Relaxed structures from a DFT study of anatase TiO2 with 1 Sc for Ti and 1 F for O in 16 formula units; lowest arrangement found, stress-free

They can include metastable forms, forms that only their symmetry keeps from distorting, and reference structures, such as a clean host or a free molecule. Many lattices were held, and may come from another functional. Learned potentials proposed many of the starting structures, and made any amorphous part.

A crystal, started in the anatase structure (ScTi15O31F), loosely relaxed in PBEsol with the lattice free:
{"group": "Pmm2", "cell": {"a": 7.558, "b": 7.599, "c": 9.575}, "sites": [["F", "1d", 0.5, 0.5, 0.5282], ["O", "1a", 0, 0, 0.5429], ["O", "1a", 0, 0, 0.9583], ["O", "1b", 0, 0.5, 0.5445], ["O", "1b", 0, 0.5, 0.9669], ["O", "1c", 0.5, 0, 0.5263], ["O", "1c", 0.5, 0, 0.9549], ["O", "1d", 0.5, 0.5, 0.9706], ["O", "2e", 0.2497, 0, 0.7931], ["O", "2e", 0.2506, 0, 0.2085], ["O", "2f", 0.2412, 0.5, 0.8011], ["O", "2f", 0.2464, 0.5, 0.2116], ["O", "2g", 0, 0.2462, 0.294], ["O", "2g", 0, 0.2495, 0.7077], ["O", "2h", 0.5, 0.2411, 0.6948], ["O", "2h", 0.5, 0.2497, 0.2893], ["O", "4i", 0.2491, 0.2486, 0.0444], ["O", "4i", 0.2505, 0.2542, 0.4579], ["Sc", "1d", 0.5, 0.5, 0.7569], ["Ti", "1a", 0, 0, 0.749], ["Ti", "1b", 0, 0.5, 0.7541], ["Ti", "1c", 0.5, 0, 0.7527], ["Ti", "2e", 0.2481, 0, 0.0022], ["Ti", "2f", 0.2491, 0.5, 0.0036], ["Ti", "2g", 0, 0.2515, 0.5022], ["Ti", "2h", 0.5, 0.2355, 0.4941], ["Ti", "4i", 0.2483, 0.2506, 0.249]]}

A crystal, started in the anatase structure (ScTi15O31F), loosely relaxed in PBEsol with the lattice free:
{"group": "Pm", "cell": {"a": 7.567, "b": 7.573, "c": 9.598, "beta": 90.01}, "sites": [["F", "1a", 0.9916, 0, 0.5422], ["O", "1a", 0.244, 0, 0.7175], ["O", "1a", 0.251, 0, 0.2795], ["O", "1a", 0.5009, 0, 0.9592], ["O", "1a", 0.5036, 0, 0.5495], ["O", "1a", 0.747, 0, 0.2945], ["O", "1a", 0.7535, 0, 0.7077], ["O", "1a", 0.9976, 0, 0.9618], ["O", "1b", 0.2483, 0.5, 0.7063], ["O", "1b", 0.2514, 0.5, 0.2848], ["O", "1b", 0.4982, 0.5, 0.5425], ["O", "1b", 0.5, 0.5, 0.9571], ["O", "1b", 0.7478, 0.5, 0.7071], ["O", "1b", 0.7483, 0.5, 0.2947], ["O", "1b", 0.9975, 0.5, 0.544], ["O", "1b", 0.9975, 0.5, 0.9595], ["O", "2c", 0.2431, 0.2582, 0.4495], ["O", "2c", 0.2489, 0.2518, 0.0394], ["O", "2c", 0.4998, 0.2505, 0.7935], ["O", "2c", 0.5004, 0.2512, 0.2063], ["O", "2c", 0.7488, 0.2505, 0.0433], ["O", "2c", 0.7503, 0.2488, 0.4585], ["O", "2c", 0.9965, 0.252, 0.7951], ["O", "2c", 0.9975, 0.2513, 0.2067], ["Sc", "1a", 0.2522, 0, 0.4967], ["Ti", "1a", 0.0011, 0, 0.769], ["Ti", "1a", 0.4966, 0, 0.7578], ["Ti", "1a", 0.7321, 0, 0.5027], ["Ti", "1b", 0.2484, 0.5, 0.4955], ["Ti", "1b", 0.497, 0.5, 0.7491], ["Ti", "1b", 0.748, 0.5, 0.5007], ["Ti", "1b", 0.9987, 0.5, 0.748], ["Ti", "2c", 0.2494, 0.2497, 0.2482], ["Ti", "2c", 0.499, 0.2524, 0.0009], ["Ti", "2c", 0.7483, 0.2496, 0.2509], ["Ti", "2c", 0.9987, 0.2562, 0.0034]]}

A crystal, started in the anatase structure (ScTi15O31F), relaxed in PBEsol with the lattice free:
{"group": "Pmm2", "cell": {"a": 7.568, "b": 7.569, "c": 9.618}, "sites": [["F", "1b", 0, 0.5, 0.2641], ["O", "1a", 0, 0, 0.2954], ["O", "1a", 0, 0, 0.7108], ["O", "1b", 0, 0.5, 0.7086], ["O", "1c", 0.5, 0, 0.2953], ["O", "1c", 0.5, 0, 0.716], ["O", "1d", 0.5, 0.5, 0.2809], ["O", "1d", 0.5, 0.5, 0.72], ["O", "2e", 0.2484, 0, 0.0451], ["O", "2e", 0.2496, 0, 0.4582], ["O", "2f", 0.2323, 0.5, 0.4426], ["O", "2f", 0.2507, 0.5, 0.0402], ["O", "2g", 0, 0.2483, 0.5469], ["O", "2g", 0, 0.2492, 0.9593], ["O", "2h", 0.5, 0.2421, 0.5517], ["O", "2h", 0.5, 0.2468, 0.962], ["O", "4i", 0.2488, 0.2498, 0.2077], ["O", "4i", 0.2488, 0.2491, 0.7958], ["Sc", "1d", 0.5, 0.5, 0.5032], ["Ti", "1a", 0, 0, 0.5005], ["Ti", "1b", 0, 0.5, 0.5134], ["Ti", "1c", 0.5, 0, 0.5057], ["Ti", "2e", 0.2511, 0, 0.2525], ["Ti", "2f", 0.2621, 0.5, 0.2432], ["Ti", "2g", 0, 0.2454, 0.7546], ["Ti", "2h", 0.5, 0.2503, 0.753], ["Ti", "4i", 0.2508, 0.248, 0.0006]]}

A crystal, started in the anatase structure (ScTi15O31F), relaxed in r2SCAN+rVV10 with the lattice free:
{"group": "Pmm2", "cell": {"a": 7.577, "b": 7.578, "c": 9.596}, "sites": [["F", "1b", 0, 0.5, 0.2642], ["O", "1a", 0, 0, 0.295], ["O", "1a", 0, 0, 0.7111], ["O", "1b", 0, 0.5, 0.7088], ["O", "1c", 0.5, 0, 0.2946], ["O", "1c", 0.5, 0, 0.7165], ["O", "1d", 0.5, 0.5, 0.2801], ["O", "1d", 0.5, 0.5, 0.7209], ["O", "2e", 0.2483, 0, 0.0447], ["O", "2e", 0.2496, 0, 0.4587], ["O", "2f", 0.2324, 0.5, 0.443], ["O", "2f", 0.251, 0.5, 0.0398], ["O", "2g", 0, 0.2483, 0.5463], ["O", "2g", 0, 0.2494, 0.9596], ["O", "2h", 0.5, 0.242, 0.5513], ["O", "2h", 0.5, 0.2466, 0.9625], ["O", "4i", 0.2481, 0.25, 0.2082], ["O", "4i", 0.2488, 0.249, 0.7954], ["Sc", "1d", 0.5, 0.5, 0.5032], ["Ti", "1a", 0, 0, 0.5003], ["Ti", "1b", 0, 0.5, 0.5128], ["Ti", "1c", 0.5, 0, 0.5059], ["Ti", "2e", 0.2511, 0, 0.2525], ["Ti", "2f", 0.2621, 0.5, 0.2433], ["Ti", "2g", 0, 0.2455, 0.7543], ["Ti", "2h", 0.5, 0.2503, 0.7532], ["Ti", "4i", 0.2506, 0.248, 0.0006]]}

A crystal, started in the anatase structure (ScTi15O31F), relaxed in LDA with the lattice free:
{"group": "Pmm2", "cell": {"a": 7.512, "b": 7.513, "c": 9.52}, "sites": [["F", "1c", 0.5, 0, 0.732], ["O", "1a", 0, 0, 0.2895], ["O", "1a", 0, 0, 0.7053], ["O", "1b", 0, 0.5, 0.2835], ["O", "1b", 0, 0.5, 0.7053], ["O", "1c", 0.5, 0, 0.2911], ["O", "1d", 0.5, 0.5, 0.2796], ["O", "1d", 0.5, 0.5, 0.7198], ["O", "2e", 0.2485, 0, 0.0405], ["O", "2e", 0.2486, 0, 0.4541], ["O", "2f", 0.2422, 0.5, 0.4488], ["O", "2f", 0.2477, 0.5, 0.0374], ["O", "2g", 0, 0.2492, 0.9554], ["O", "2g", 0, 0.2496, 0.5413], ["O", "2h", 0.5, 0.2336, 0.5565], ["O", "2h", 0.5, 0.2493, 0.9602], ["O", "4i", 0.2491, 0.2488, 0.2048], ["O", "4i", 0.25, 0.2476, 0.7918], ["Sc", "1d", 0.5, 0.5, 0.4969], ["Ti", "1a", 0, 0, 0.4995], ["Ti", "1b", 0, 0.5, 0.4946], ["Ti", "1c", 0.5, 0, 0.4878], ["Ti", "2e", 0.2459, 0, 0.2459], ["Ti", "2f", 0.2503, 0.5, 0.247], ["Ti", "2g", 0, 0.2508, 0.7475], ["Ti", "2h", 0.5, 0.2618, 0.7564], ["Ti", "4i", 0.2481, 0.2506, 0.9995]]}
